Relaxed structures: HfN on BeTe(110)

The contact is strained to fit the semiconductor's face, in one or more orientations, and the learned potential PET-MAD chose the terminations. DFT then relaxed each cell, with the semiconductor's middle held.

A periodic cell with two interfaces (Be24Hf24N24Te28), relaxed in r2SCAN:
100
Lattice="0 5.6602 0 -8.0047 0 0 -0.618 2.665 43.7295" pbc="T T T"
Be -6.003 2.83 0
Be -2.001 2.83 0
Te -4.002 4.245 0
Te 0 4.245 0
Te -6.004 1.415 2.001
Te -2.001 1.415 2.001
Be -8.005 5.66 2.001
Be -4.002 5.66 2.001
Be -6.003 2.83 4.002
Be -2.001 2.83 4.002
Te -8.005 4.245 4.002
Te -4.002 4.245 4.002
Te -6.004 1.415 6.003
Te -2.001 1.415 6.003
Be -8.005 5.66 6.003
Be -4.002 5.66 6.003
Be -2.005 2.805 8.049
Te -8.009 4.225 7.998
Te -4.008 4.222 7.998
Be -6.009 2.8 8.06
Be -8.014 6.039 9.528
Be -4.012 6.03 9.537
Te -2.012 1.506 10.129
Te -6.011 1.497 10.153
Te -0.371 1.582 13.949
Te -5.93 3.884 13.95
Te -3.204 5.582 13.943
Be -7.176 5.561 15.437
Hf -7.168 2.728 16.292
Hf -4.442 4.514 16.309
Hf -1.925 6.591 16.273
N -3.17 2.726 16.543
N -0.362 4.685 16.454
N -5.988 6.434 16.46
Hf -4.559 1.734 17.834
N -0.517 1.813 17.843
N -5.833 3.64 17.838
Hf -1.784 3.716 17.829
N -3.161 5.559 17.809
Hf -7.174 5.557 18.026
Hf -7.157 2.744 19.485
N -3.177 2.725 19.489
Hf -4.5 4.598 19.462
N -0.539 4.594 19.513
N -5.804 6.527 19.521
Hf -1.862 6.509 19.482
Hf -4.518 1.782 21.071
N -0.508 1.799 21.069
N -5.835 3.669 21.1
Hf -1.829 3.683 21.051
Hf -7.173 5.557 21.072
N -3.176 5.558 21.078
N -3.177 2.737 22.632
Hf -7.184 2.721 22.68
Hf -4.494 4.623 22.661
N -0.5 4.606 22.662
N -5.836 6.507 22.653
Hf -1.84 6.508 22.66
N -0.469 1.811 24.218
N -5.837 3.679 24.242
Hf -1.855 3.661 24.247
N -3.208 5.538 24.21
Hf -7.15 5.557 24.249
Hf -4.513 1.806 24.269
Hf -1.839 6.509 25.705
Hf -7.229 2.688 25.902
N -3.179 2.766 25.893
N -0.49 4.592 25.888
Hf -4.453 4.67 25.897
N -5.851 6.506 25.921
N -5.842 3.679 27.187
N -0.645 1.72 27.277
N -3.022 5.63 27.272
Hf -4.572 1.891 27.42
Hf -1.844 3.68 27.442
Hf -7.087 5.473 27.456
Be -1.835 6.504 28.295
Te -3.083 2.516 29.777
Te -0.63 4.827 29.785
Te -5.81 6.482 29.788
Te -6.624 4.165 33.581
Te -2.623 4.171 33.596
Be -4.626 3.039 34.198
Be -0.62 3.043 34.202
Be -6.623 5.466 35.671
Be -2.621 5.471 35.68
Te -4.623 6.888 35.732
Te -0.62 6.889 35.732
Be -4.62 2.665 37.726
Be -0.618 2.665 37.726
Te -6.622 4.08 37.726
Te -2.619 4.08 37.726
Be -6.622 5.495 39.727
Be -2.619 5.495 39.727
Te -4.62 6.91 39.727
Te -0.618 6.91 39.727
Be -4.62 2.665 41.728
Be -0.618 2.665 41.728
Te -6.622 4.08 41.728
Te -2.619 4.08 41.728

A periodic cell with two interfaces (Be52Hf54N54Te56), relaxed in r2SCAN:
216
Lattice="8.0047 5.6602 0 -8.0047 5.6602 0 -4.3288 2.4051 43.0477" pbc="T T T"
Be -2.001 2.83 0
Be 2.001 2.83 0
Te -4.002 4.245 0
Te 0 4.245 0
Te 4.002 4.245 0
Be -2.001 8.49 0
Be 2.001 8.49 0
Te 0 9.905 0
Te -2.001 1.415 2.001
Be -8.005 5.66 2.001
Be -4.002 5.66 2.001
Be 0 5.66 2.001
Be 4.002 5.66 2.001
Te -6.004 7.075 2.001
Te -2.001 7.075 2.001
Te 2.001 7.075 2.001
Be -2.001 2.83 4.002
Be 2.001 2.83 4.002
Te -4.002 4.245 4.002
Te 0 4.245 4.002
Te 4.002 4.245 4.002
Be -2.001 8.49 4.002
Be 2.001 8.49 4.002
Te 0 9.905 4.002
Te -2.001 1.415 6.003
Be -8.005 5.66 6.003
Be -4.002 5.66 6.003
Be 0 5.66 6.003
Be 4.002 5.66 6.003
Te -6.004 7.075 6.003
Te -2.001 7.075 6.003
Te 2.001 7.075 6.003
Be 2.002 2.865 7.966
Te -4.003 4.238 7.995
Te -0.012 4.24 8.004
Te 4.01 4.254 8.001
Be -2.015 8.444 8.047
Be 1.994 8.525 7.953
Te -0.019 9.903 7.999
Be -2.006 2.781 8.06
Be -8.1 5.73 9.94
Be -3.982 5.716 9.934
Be -0.091 5.747 9.92
Be 4.08 5.753 9.944
Te -6.033 7.083 9.983
Te 2.011 7.098 9.962
Te -1.992 1.489 10.127
Te -2.032 7.093 10.082
Be 2.046 3.303 11.431
Be 2.022 8.94 11.464
Te -3.854 9.843 11.911
Te -0.038 9.919 11.949
Te -3.909 4.242 12.036
Te 0.162 4.534 12.11
Hf -3.429 5.403 14.749
Hf -4.288 9.82 14.723
Hf 0.149 10.455 14.742
Hf -0.744 3.524 14.779
Hf 1.034 6.009 14.755
N 3.247 6.374 14.817
N -8.303 6.99 14.8
N -3.853 7.597 14.816
Hf -1.63 7.943 14.837
N 0.607 8.216 14.839
Hf 2.825 8.572 14.809
N -2.931 3.186 14.895
N 1.524 3.817 14.912
N -5.666 5.111 14.899
N -1.229 5.751 14.856
Hf 5.483 6.663 14.879
Hf -6.078 7.297 14.895
N -2.07 10.134 14.897
N -0.738 3.519 16.992
N -3.413 5.416 16.991
N 1.032 6.043 16.974
N 5.479 6.672 17
N -6.078 7.301 17.011
N -1.628 7.925 16.982
N 2.814 8.548 16.985
N -4.296 9.811 17.005
N 0.148 10.441 17.021
Hf -2.965 3.223 17.116
Hf 1.494 3.852 17.119
Hf -5.637 5.09 17.125
Hf -1.194 5.721 17.101
Hf 3.246 6.347 17.101
Hf -8.305 6.978 17.109
Hf -3.849 7.61 17.105
Hf 0.599 8.238 17.094
Hf -2.078 10.125 17.126
Hf -0.743 3.529 19.311
Hf -3.411 5.407 19.322
Hf 1.036 6.036 19.302
Hf 5.484 6.666 19.29
Hf -6.079 7.297 19.297
Hf -1.631 7.927 19.296
Hf 2.815 8.558 19.308
Hf -4.3 9.818 19.324
Hf 0.144 10.442 19.334
N -2.967 3.21 19.419
N 1.479 3.839 19.415
N -5.635 5.095 19.411
N -1.185 5.727 19.419
N 3.26 6.357 19.426
N -8.302 6.985 19.428
N -3.857 7.614 19.427
N 0.589 8.242 19.418
N -2.076 10.125 19.414
N -0.744 3.525 21.57
N -3.41 5.411 21.582
N 1.038 6.044 21.571
N 5.481 6.672 21.563
N -6.081 7.301 21.565
N -1.635 7.927 21.568
N 2.814 8.558 21.571
N -4.3 9.811 21.579
N 0.149 10.439 21.583
Hf -2.964 3.214 21.678
Hf 1.478 3.845 21.674
Hf -5.638 5.095 21.656
Hf -1.185 5.722 21.684
Hf 3.261 6.35 21.697
Hf -8.304 6.983 21.696
Hf -3.853 7.613 21.696
Hf 0.59 8.242 21.69
Hf -2.078 10.129 21.666
Hf -0.74 3.542 23.87
Hf -3.416 5.406 23.887
Hf 1.019 6.049 23.895
Hf -6.069 7.28 23.884
Hf -1.612 7.921 23.899
Hf 2.806 8.575 23.883
Hf -4.298 9.815 23.866
Hf 0.144 10.428 23.874
Hf -2.522 12.325 23.884
N -2.968 3.204 23.998
N -5.635 5.1 23.995
N -1.192 5.729 24.023
N 3.253 6.36 23.991
N -8.302 6.986 23.976
N -3.849 7.611 23.993
N 0.594 8.24 24.042
N -6.521 9.496 23.97
N -2.08 10.127 23.982
N -0.705 3.505 26.079
N -3.441 5.431 26.134
Hf 3.261 6.349 26.117
Hf -8.301 6.982 26.089
Hf -3.844 7.625 26.121
N 2.85 8.528 26.082
N -4.306 9.819 26.105
N 0.096 10.467 26.088
Hf -2.973 3.211 26.217
Hf -1.187 5.691 26.244
N 1.027 6.058 26.2
N -6.075 7.284 26.176
N -1.609 7.9 26.156
Hf -6.511 9.5 26.184
Hf -2.095 10.14 26.247
N -2.523 12.334 26.195
Hf -5.637 5.103 26.308
Hf 0.597 8.273 26.265
Te -6.138 3.979 28.867
Te -2.05 4.164 28.901
Te -6.213 9.499 29.113
Te -2.218 9.473 29.072
Be -8.273 8.497 29.633
Be -4.207 8.403 29.651
Te 3.68 6.737 30.925
Be -6.366 5.224 30.958
Te -0.275 6.73 30.99
Be -2.211 5.332 31.142
Te -8.364 6.645 31.067
Te -4.307 6.602 31.125
Be -2.444 10.957 31.094
Be 1.704 5.421 31.234
Te -2.325 3.815 33.044
Be -0.306 8.046 33.011
Be 3.674 8.043 32.974
Te -2.315 9.483 33.049
Te 1.679 9.492 32.996
Be -8.327 8.09 33.098
Be -4.314 8.084 33.117
Te -6.314 9.48 33.077
Be -6.326 5.223 35.024
Be -2.307 5.238 35.048
Te -0.318 6.664 35.044
Be -2.34 10.902 35.047
Te -4.329 12.329 35.029
Te -8.328 6.642 35.054
Te -4.321 6.637 35.066
Be -6.325 10.915 35.066
Te -2.328 3.82 37.044
Be -8.331 8.065 37.044
Be -4.329 8.065 37.044
Be -0.326 8.065 37.044
Be 3.676 8.065 37.044
Te -6.33 9.48 37.044
Te -2.328 9.48 37.044
Te 1.675 9.48 37.044
Be -6.33 5.235 39.045
Be -2.328 5.235 39.045
Te -8.331 6.65 39.045
Te -4.329 6.65 39.045
Te -0.326 6.65 39.045
Be -6.33 10.895 39.045
Be -2.328 10.895 39.045
Te -4.329 12.31 39.045
Te -2.328 3.82 41.047
Be -8.331 8.065 41.047
Be -4.329 8.065 41.047
Be -0.326 8.065 41.047
Be 3.676 8.065 41.047
Te -6.33 9.48 41.047
Te -2.328 9.48 41.047
Te 1.675 9.48 41.047

A periodic cell with two interfaces (Be56Hf50N54Te56), relaxed in r2SCAN:
216
Lattice="0 5.6602 0 -16.0094 0 0 5.2059 -1.6904 41.4844" pbc="T T T"
Be -14.008 2.83 0
Be -10.006 2.83 0
Be -6.003 2.83 0
Be -2.001 2.83 0
Te -12.007 4.245 0
Te -8.005 4.245 0
Te -4.002 4.245 0
Te 0 4.245 0
Be -12.007 0 2.001
Be -8.005 0 2.001
Be -4.002 0 2.001
Be 0 0 2.001
Te -14.008 1.415 2.001
Te -10.006 1.415 2.001
Te -6.003 1.415 2.001
Te -2.001 1.415 2.001
Be -14.008 2.83 4.002
Be -10.006 2.83 4.002
Be -6.003 2.83 4.002
Be -2.001 2.83 4.002
Te -12.007 4.245 4.002
Te -8.005 4.245 4.002
Te -4.002 4.245 4.002
Te 0 4.245 4.002
Be -12.007 0 6.003
Be -8.005 0 6.003
Be -4.002 0 6.003
Be 0 0 6.003
Te -14.008 1.415 6.003
Te -10.006 1.415 6.003
Te -6.003 1.415 6.003
Te -2.001 1.415 6.003
Be -10.016 2.874 7.935
Be -5.988 2.856 7.97
Te -12.036 4.237 7.985
Te -3.979 4.239 7.996
Te -7.998 4.251 7.956
Be -14.043 2.803 8.051
Be -1.98 2.8 8.055
Te -0.008 4.252 8.082
Be -12.012 0.024 9.947
Be -7.988 0.061 9.889
Te -10.007 1.429 9.874
Te -5.99 1.433 9.945
Be -4.015 0.019 9.965
Te -14.023 1.374 10.09
Te -2.012 1.393 10.113
Be -0.011 -0.072 10.197
Be -9.972 2.955 11.756
Te -7.951 4.278 11.818
Be -6.01 2.889 11.867
Te -11.989 4.28 11.905
Te -4.089 4.341 11.971
Be -13.931 2.814 12.069
Be -2.104 2.872 12.085
Te 0.002 4.093 12.262
Te -9.778 1.274 13.444
Be -11.597 -0.221 14.031
Be -7.968 -0.238 13.973
Be -4.52 -0.096 14.08
Te -6.402 1.83 14.128
Te -13.043 1.848 14.299
Te -2.913 1.792 14.251
Be 0.009 3.89 14.859
N -9.671 1.917 15.434
N -8.05 4.771 15.42
N -4.748 4.759 15.414
N 0.005 2.192 15.515
N -1.406 4.675 15.535
N -11.29 4.777 15.453
N 1.405 4.689 15.556
Hf -0.013 0.295 16.383
Hf -3.126 -0.066 16.505
Hf -12.921 -0.043 16.528
Hf -9.657 0.033 16.499
Hf -6.382 -0.035 16.465
Hf -11.217 2.927 16.509
Hf -8.059 2.9 16.477
Hf -4.796 2.894 16.479
Hf -1.599 2.933 16.644
Hf 1.564 2.932 16.683
N -11.241 0.963 17.835
N -8.047 0.978 17.81
N -4.805 0.978 17.787
N -9.627 3.813 17.806
N -6.405 3.858 17.788
N -1.569 0.975 17.872
N 1.549 0.975 17.892
N -12.819 3.848 17.869
N -3.224 3.856 17.856
N -0.022 3.8 18
Hf -9.647 1.931 19.12
Hf -6.42 1.948 19.059
Hf -3.249 1.951 19.103
Hf -11.246 4.76 19.139
Hf -8.037 4.779 19.092
Hf -4.817 4.787 19.056
Hf -12.808 1.941 19.179
Hf 0 1.903 19.247
Hf -1.605 4.785 19.19
Hf 1.605 4.778 19.203
N -6.447 0.064 20.401
N -3.224 0.062 20.429
N -8.03 2.853 20.397
N -4.845 2.894 20.395
N -1.617 2.858 20.448
N -9.615 0.04 20.452
N -0.012 0.017 20.494
N -12.812 0.052 20.486
N -11.209 2.888 20.471
N 1.592 2.861 20.49
Hf -11.229 0.997 21.743
Hf -8.028 1.01 21.75
Hf -4.822 0.985 21.697
Hf -9.614 3.817 21.735
Hf -6.434 3.817 21.704
Hf -3.22 3.811 21.719
Hf -1.617 0.993 21.761
Hf 1.592 0.999 21.782
Hf -12.828 3.804 21.756
Hf -0.013 3.842 21.761
N -8.061 -0.903 22.998
N -4.828 -0.864 22.983
N -1.605 -0.879 23.023
N -9.658 1.933 23.046
N -6.447 1.939 22.989
N -3.218 1.946 22.993
N -11.235 -0.9 23.052
N 1.623 -0.903 23.066
N -12.8 1.94 23.094
N 0.011 1.931 23.051
Hf -6.465 0.037 24.25
Hf -3.211 0.056 24.225
Hf -4.845 2.858 24.184
Hf -8.037 2.88 24.327
Hf -1.608 2.885 24.291
Hf -9.61 0.02 24.395
Hf -0.005 0.013 24.365
Hf -11.225 2.889 24.418
Hf 1.585 2.883 24.41
Hf -12.828 0.031 24.452
N -4.821 0.991 25.482
N -3.203 3.811 25.513
N -8.019 0.95 25.636
N -1.628 0.99 25.603
N -6.445 3.814 25.552
N -11.209 0.987 25.682
N 1.582 0.955 25.681
N -9.606 3.867 25.7
N -0.07 3.87 25.69
N 3.196 3.872 25.711
Hf -4.818 -1.067 26.778
Hf -9.598 1.929 26.911
Hf -6.351 1.851 26.903
Hf -3.262 1.883 26.949
Hf -0.076 1.953 26.882
Hf 3.176 1.951 26.967
Hf -1.687 -0.858 27.055
Hf -11.214 -0.801 27.085
Hf -7.955 -0.846 27.061
Hf 1.558 -0.794 27.065
N -4.806 2.838 27.774
N -3.408 0.017 27.946
N -6.205 0.022 27.964
N -1.703 2.921 27.963
N -9.532 0.095 28.073
N -0.139 0.11 28.074
N 3.164 0.078 28.109
Be -4.808 0.326 28.842
Te -7.574 2.809 29.322
Be -9.23 0.911 29.415
Te -11.11 2.74 29.364
Te 1.322 2.692 29.443
Be -0.372 0.808 29.507
Be 3.12 0.901 29.466
Te -2.348 2.341 29.875
Te -4.823 -0.312 31.296
Be -6.893 4.008 31.416
Te -8.886 -0.222 31.534
Be -10.843 4.028 31.543
Be -2.721 4.056 31.494
Te -0.657 -0.338 31.619
Te 3.205 -0.245 31.584
Be 1.29 3.952 31.601
Be -4.824 1.105 33.376
Te -6.81 2.564 33.422
Be -8.818 1.174 33.507
Be -0.774 1.156 33.512
Be 3.222 1.158 33.546
Te -2.807 2.539 33.454
Te 1.234 2.525 33.53
Te -10.812 2.567 33.489
Te -8.802 -0.275 35.481
Te -4.8 -0.275 35.481
Te -0.798 -0.275 35.481
Te 3.205 -0.275 35.481
Be -10.803 3.97 35.481
Be -6.801 3.97 35.481
Be -2.799 3.97 35.481
Be 1.204 3.97 35.481
Be -8.802 1.14 37.482
Be -4.8 1.14 37.482
Be -0.798 1.14 37.482
Be 3.205 1.14 37.482
Te -10.803 2.555 37.482
Te -6.801 2.555 37.482
Te -2.799 2.555 37.482
Te 1.204 2.555 37.482
Te -8.802 -0.275 39.483
Te -4.8 -0.275 39.483
Te -0.798 -0.275 39.483
Te 3.205 -0.275 39.483
Be -10.803 3.97 39.483
Be -6.801 3.97 39.483
Be -2.799 3.97 39.483
Be 1.204 3.97 39.483

A periodic cell with two interfaces (Be52Hf52N54Te57), relaxed in r2SCAN:
215
Lattice="4.0024 5.6602 0 -12.0071 5.6602 0 -4.6176 1.3061 43.6068" pbc="T T T"
Be -6.003 2.83 0
Be -2.001 2.83 0
Be 2.001 2.83 0
Te -8.005 4.245 0
Te -4.002 4.245 0
Te 0 4.245 0
Be -6.003 8.49 0
Te -8.005 9.905 0
Te -2.001 1.415 2.001
Be -12.007 5.66 2.001
Be -8.005 5.66 2.001
Be -4.002 5.66 2.001
Be 0 5.66 2.001
Te -10.006 7.075 2.001
Te -6.003 7.075 2.001
Te -2.001 7.075 2.001
Be -6.003 2.83 4.002
Be -2.001 2.83 4.002
Te -8.005 4.245 4.002
Te -4.002 4.245 4.002
Te 0 4.245 4.002
Be -10.006 8.49 4.002
Be -6.003 8.49 4.002
Te -8.005 9.905 4.002
Te -2.001 1.415 6.003
Be -12.007 5.66 6.003
Be -8.005 5.66 6.003
Be -4.002 5.66 6.003
Be 0 5.66 6.003
Te -10.006 7.075 6.003
Te -6.003 7.075 6.003
Te -2.001 7.075 6.003
Be -1.996 2.797 8.027
Be -6.024 2.856 7.962
Te -4.003 4.226 7.994
Te -0.003 4.248 7.997
Te -8.017 4.261 8.025
Be -10.001 8.512 7.982
Te -7.993 9.911 8.018
Be -6.003 8.45 8.054
Be -12.093 5.755 9.938
Be 0.111 5.779 9.884
Te -2.035 7.011 9.939
Be -7.931 5.731 9.997
Be -4.113 5.681 9.951
Te -10.013 7.113 10.038
Te -1.978 1.533 10.073
Te -5.998 7.131 10.104
Be -6.05 3.087 11.506
Be -10.003 9.052 11.46
Te -4.012 4.138 11.979
Te -8.025 4.258 12.071
Te 0.086 4.568 12.119
Te -7.951 9.986 12.071
Hf -5.877 4.369 14.399
Hf -2.77 4.096 14.71
Hf 0.679 6.459 14.703
N -10.275 7.026 14.743
N -1.423 1.93 14.796
Hf 0.403 3.229 14.801
Hf -8.94 5.163 14.834
Hf -12.1 5.748 14.758
N -7.12 6.431 14.832
Hf -8.459 8.302 14.814
N -4.407 2.682 14.878
N -4.229 5.692 14.927
Hf -5.273 7.596 14.864
N -6.664 9.518 14.926
N -9.851 10.152 14.906
N -7.675 3.381 15.015
N -0.88 5.006 15.006
Hf -1.41 1.998 17.038
Hf -4.553 2.642 17.009
N -2.728 3.876 17.016
N -8.94 5.144 17.048
N -12.073 5.779 17.008
N 0.818 6.407 16.955
N -5.373 7.662 17.022
N -8.488 8.275 17.009
N -11.634 8.909 17.026
N -5.841 4.526 17.11
Hf -1.009 5.219 17.08
Hf -4.038 5.766 17.057
Hf -7.145 6.377 17.088
Hf -10.297 7.029 17.057
Hf -3.535 8.865 17.089
Hf -6.713 9.558 17.093
Hf -9.843 10.165 17.069
N -2.282 7.03 17.208
N -1.403 1.999 19.345
N -4.499 2.623 19.313
N -0.938 5.123 19.349
Hf -8.962 5.166 19.336
Hf -12.06 5.761 19.315
Hf -8.522 8.304 19.315
Hf -11.603 8.876 19.33
N -7.624 3.269 19.387
Hf -2.733 3.898 19.372
Hf -5.825 4.491 19.424
N -4.066 5.771 19.373
N -7.168 6.394 19.373
Hf 0.826 6.397 19.351
N -10.28 7.02 19.394
Hf -2.286 7.033 19.443
Hf -5.388 7.649 19.357
N -6.72 9.539 19.421
N -9.853 10.177 19.372
Hf -1.379 1.981 21.636
Hf -4.499 2.618 21.592
N -2.73 3.875 21.63
N -8.953 5.139 21.637
Hf -0.945 5.12 21.616
N -12.068 5.756 21.614
Hf -7.18 6.408 21.628
N 0.834 6.39 21.59
N -5.394 7.666 21.641
N -8.509 8.282 21.616
N -11.614 8.902 21.612
Hf -9.839 10.159 21.624
Hf -7.619 3.277 21.673
N -5.837 4.516 21.674
Hf -4.066 5.778 21.669
Hf -10.286 7.019 21.725
N -2.277 7.029 21.694
Hf -6.732 9.535 21.712
N -4.488 2.611 23.836
Hf -2.736 3.848 23.912
Hf -5.843 4.561 23.942
N -7.169 6.401 23.855
Hf 0.825 6.372 23.864
Hf -11.603 8.917 23.936
N -9.848 10.163 23.921
N -7.595 3.27 24.022
Hf -8.922 5.149 23.996
N -0.968 5.133 23.976
Hf -12.054 5.712 23.972
N -4.027 5.783 24.015
Hf -2.254 7.076 23.959
N -13.379 7.616 23.968
Hf -5.416 7.664 23.97
Hf -8.499 8.237 23.976
N -6.727 9.529 24.044
N -10.295 7.004 24.075
N 0.778 6.363 25.906
N -2.655 3.687 25.994
N -5.631 4.356 26.075
N -2.184 7.062 26.11
N -8.685 8.468 26.11
N -11.725 9.027 26.124
N -9.064 5.054 26.235
N -12.102 5.746 26.195
Hf -4.2 5.909 26.232
Hf -13.395 7.587 26.217
N -5.22 7.747 26.17
Hf -7.548 3.493 26.342
Hf -1.029 5.195 26.345
Hf -10.139 6.888 26.308
Hf -6.736 9.286 26.298
Hf -9.952 10.154 26.641
Hf -4.409 2.651 26.745
Te -3.153 4.906 28.655
Te -14.882 6.635 28.694
Te -10.476 8.176 28.974
Te -6.611 3.046 29.186
Te -6.445 8.336 29.349
Be -4.249 6.949 29.654
Be -8.51 7.279 29.841
Be -6.598 4.226 31.452
Te -12.61 5.555 31.481
Te -8.629 5.582 31.541
Be -6.657 9.788 31.506
Te -0.628 5.577 31.597
Te -4.621 5.667 31.734
Be -10.608 10.061 32.012
Be -2.593 4.445 32.13
Te -6.611 2.779 33.521
Be -12.602 6.865 33.538
Te -2.618 2.642 33.633
Be -0.657 6.946 33.6
Be -8.597 6.964 33.6
Te -10.627 8.319 33.621
Te -6.625 8.418 33.569
Be -4.633 7.057 33.7
Be -6.611 4.143 35.581
Be -2.611 4.123 35.619
Te -12.632 5.543 35.604
Te -0.625 5.55 35.613
Te -8.613 5.551 35.595
Te -4.605 5.561 35.62
Be -10.629 9.784 35.612
Be -6.631 9.805 35.596
Te -6.619 2.721 37.603
Be -12.622 6.966 37.603
Be -8.62 6.966 37.603
Be -4.618 6.966 37.603
Be -0.615 6.966 37.603
Te -14.623 8.381 37.603
Te -10.621 8.381 37.603
Te -6.619 8.381 37.603
Be -6.619 4.136 39.604
Be -2.616 4.136 39.604
Te -12.622 5.551 39.604
Te -8.62 5.551 39.604
Te -4.618 5.551 39.604
Be -10.621 9.796 39.604
Be -6.619 9.796 39.604
Te -12.622 11.211 39.604
Te -6.619 2.721 41.606
Be -12.622 6.966 41.606
Be -8.62 6.966 41.606
Be -4.618 6.966 41.606
Be -0.615 6.966 41.606
Te -14.623 8.381 41.606
Te -10.621 8.381 41.606
Te -6.619 8.381 41.606
